Relaxed crystal structures

Rb2LiMoCl6 (Fm-3m), relaxed in r2SCAN+U+rVV10:
{"group": "Fm-3m", "cell": {"a": 9.981}, "sites": [["Rb", "8c", 0.25, 0.25, 0.25], ["Li", "4a", 0, 0, 0], ["Mo", "4b", 0.5, 0.5, 0.5], ["Cl", "24e", 0.2532, 0, 0]]}

ZrMoBr2Cl6 (P2), relaxed in r2SCAN+U+rVV10:
{"group": "P2", "cell": {"a": 6.292, "b": 7.4, "c": 6.22, "beta": 106.51}, "sites": [["Mo", "1a", 0, 0.156, 0], ["Zr", "1b", 0, 0.8558, 0.5], ["Cl", "2e", 0.2206, 0.8992, 0.223], ["Cl", "2e", 0.777, 0.1264, 0.2651], ["Cl", "2e", 0.2443, 0.3515, 0.2179], ["Br", "2e", 0.7251, 0.6371, 0.2783]]}

Rb2LiMoCl6 (P-6m2), relaxed in r2SCAN+U+rVV10:
{"group": "P-6m2", "cell": {"a": 7.068, "c": 12.015}, "sites": [["Rb", "1e", "2/3", "1/3", 0], ["Rb", "1d", "1/3", "2/3", 0.5], ["Rb", "2g", 0, 0, 0.2958], ["Mo", "2h", "1/3", "2/3", 0.1309], ["Li", "2i", "2/3", "1/3", 0.3928], ["Cl", "3j", 0.1713, 0.8287, 0], ["Cl", "6n", 0.4983, 0.5017, 0.2403], ["Cl", "3k", 0.8291, 0.1709, 0.5]]}

Cs2LiMoCl6 (R-3), relaxed in r2SCAN+U+rVV10:
{"group": "R-3", "cell": {"a": 12.474, "c": 18.35}, "sites": [["Cs", "18f", 0.6406, 0.9869, 0.0834], ["Mo", "3a", 0, 0, 0], ["Mo", "6c", 0, 0, 0.1675], ["Li", "6c", 0, 0, 0.35], ["Li", "3b", 0, 0, 0.5], ["Cl", "18f", 0.1581, -0.0008, 0.0802], ["Cl", "18f", 0.8428, 0.0071, 0.2393], ["Cl", "18f", 0.1701, 0.0057, 0.4124]]}

Cs2LiMoCl6 (Imm2), relaxed in r2SCAN+U+rVV10:
{"group": "Imm2", "cell": {"a": 7.202, "b": 12.221, "c": 12.429}, "sites": [["Cs", "2a", 0, 0, 0.652], ["Cs", "2b", 0, 0.5, 0.6839], ["Cs", "4d", 0, 0.2392, 0.3352], ["Mo", "4d", 0, 0.1276, -0.001], ["Li", "4d", 0, 0.3943, 0.0064], ["Cl", "2a", 0, 0, 0.1585], ["Cl", "4c", 0.2392, 0, 0.921], ["Cl", "4d", 0, 0.238, 0.8378], ["Cl", "8e", 0.2397, 0.2394, 0.0804], ["Cl", "2b", 0, 0.5, 0.1704], ["Cl", "4c", 0.257, 0, 0.4183]]}

Cs2LiMoCl6 (P-3m1), relaxed in r2SCAN+U+rVV10:
{"group": "P-3m1", "cell": {"a": 7.175, "c": 6.088}, "sites": [["Cs", "2d", "1/3", "2/3", 0.748], ["Mo", "1a", 0, 0, 0], ["Li", "1b", 0, 0, 0.5], ["Cl", "6i", 0.16, 0.84, 0.241]]}

Rb2LiMoCl6 (R3), relaxed in r2SCAN+U+rVV10:
{"group": "R3", "cell": {"a": 12.116, "c": 18.131}, "sites": [["Rb", "9b", 0.6542, 0.0125, 0], ["Rb", "9b", 0.3378, -0.0057, 0.165], ["Mo", "3a", 0, 0, 0.0846], ["Mo", "3a", 0, 0, 0.9151], ["Mo", "3a", 0, 0, 0.4153], ["Li", "3a", 0, 0, 0.2513], ["Li", "3a", 0, 0, 0.5924], ["Li", "3a", 0, 0, 0.7368], ["Cl", "9b", 0.1621, -0.0025, 0.0004], ["Cl", "9b", 0.8371, 0.0017, 0.1614], ["Cl", "9b", 0.1669, 0.0072, 0.3336], ["Cl", "9b", 0.8342, -0.0013, 0.494], ["Cl", "9b", 0.1666, -0.0053, 0.6672], ["Cl", "9b", 0.8346, -0.0005, 0.8407]]}

K2LiMoCl6 (R3), relaxed in r2SCAN+U+rVV10:
{"group": "R3", "cell": {"a": 11.981, "c": 18.021}, "sites": [["K", "9b", 0.651, 0.0201, 0.003], ["K", "9b", 0.3396, -0.0114, 0.163], ["Mo", "3a", 0, 0, 0.0855], ["Mo", "3a", 0, 0, 0.9159], ["Mo", "3a", 0, 0, 0.4165], ["Li", "3a", 0, 0, 0.2519], ["Li", "3a", 0, 0, 0.5932], ["Li", "3a", 0, 0, 0.7385], ["Cl", "9b", 0.1461, -0.0338, 0.0012], ["Cl", "9b", 0.8521, 0.0317, 0.1625], ["Cl", "9b", 0.1592, -0.011, 0.3351], ["Cl", "9b", 0.8388, 0.0126, 0.4951], ["Cl", "9b", 0.1632, -0.0156, 0.6673], ["Cl", "9b", 0.8461, 0.0226, 0.8405]]}

Cs2AgMoCl6 (R3), relaxed in r2SCAN+U+rVV10:
{"group": "R3", "cell": {"a": 12.521, "c": 18.836}, "sites": [["Cs", "9b", 0.6544, 0.0106, 0], ["Cs", "9b", 0.3341, -0.0044, 0.1692], ["Mo", "3a", 0, 0, 0.0825], ["Mo", "3a", 0, 0, 0.917], ["Mo", "3a", 0, 0, 0.4188], ["Ag", "3a", 0, 0, 0.25], ["Ag", "3a", 0, 0, 0.5946], ["Ag", "3a", 0, 0, 0.742], ["Cl", "9b", 0.1547, -0.0046, 0.0003], ["Cl", "9b", 0.8377, 0.0033, 0.1533], ["Cl", "9b", 0.168, 0.01, 0.343], ["Cl", "9b", 0.8343, -0.0036, 0.4925], ["Cl", "9b", 0.1814, -0.0071, 0.6703], ["Cl", "9b", 0.8367, 0.0008, 0.8475]]}

Cs2NaMoCl6 (R3), relaxed in r2SCAN+U+rVV10:
{"group": "R3", "cell": {"a": 12.513, "c": 19.121}, "sites": [["Cs", "9b", 0.6558, 0.01, 0], ["Cs", "9b", 0.3358, -0.0049, 0.1654], ["Mo", "3a", 0, 0, 0.0804], ["Mo", "3a", 0, 0, 0.9183], ["Mo", "3a", 0, 0, 0.4153], ["Na", "3a", 0, 0, 0.248], ["Na", "3a", 0, 0, 0.589], ["Na", "3a", 0, 0, 0.745], ["Cl", "9b", 0.1557, -0.0035, -0.0002], ["Cl", "9b", 0.8398, 0.003, 0.152], ["Cl", "9b", 0.1659, 0.0087, 0.3401], ["Cl", "9b", 0.8362, -0.0026, 0.4894], ["Cl", "9b", 0.1764, -0.006, 0.6681], ["Cl", "9b", 0.838, -0.0003, 0.8479]]}

Rb2LiMoCl6 (R3), relaxed in r2SCAN:
{"group": "R3", "cell": {"a": 12.299, "c": 18.035}, "sites": [["Rb", "9b", 0.6536, 0.0144, 0], ["Rb", "9b", 0.3386, -0.0058, 0.1637], ["Mo", "3a", 0, 0, 0.0747], ["Mo", "3a", 0, 0, 0.9236], ["Mo", "3a", 0, 0, 0.4126], ["Li", "3a", 0, 0, 0.246], ["Li", "3a", 0, 0, 0.5928], ["Li", "3a", 0, 0, 0.7401], ["Cl", "9b", 0.1661, -0.0028, -0.0003], ["Cl", "9b", 0.8417, 0.0028, 0.1534], ["Cl", "9b", 0.163, 0.0057, 0.3308], ["Cl", "9b", 0.8371, -0.0014, 0.4913], ["Cl", "9b", 0.1647, -0.0046, 0.6688], ["Cl", "9b", 0.8394, 0.0002, 0.8469]]}

Rb2LiMoCl6 (P-3m1), relaxed in r2SCAN+U+rVV10:
{"group": "P-3m1", "cell": {"a": 6.984, "c": 6.036}, "sites": [["Rb", "2d", "1/3", "2/3", 0.7585], ["Mo", "1a", 0, 0, 0], ["Li", "1b", 0, 0, 0.5], ["Cl", "6i", 0.164, 0.836, 0.2423]]}

Rb2LiMoCl6 (R-3m), relaxed in r2SCAN+U+rVV10:
{"group": "R-3m", "cell": {"a": 7.039, "c": 35.277}, "sites": [["Rb", "6c", 0, 0, 0.1256], ["Rb", "6c", 0, 0, 0.2915], ["Li", "6c", 0, 0, 0.4131], ["Mo", "3a", 0, 0, 0], ["Mo", "3b", 0, 0, 0.5], ["Cl", "18h", 0.163, 0.837, 0.4586], ["Cl", "18h", 0.1692, 0.8308, 0.6262]]}
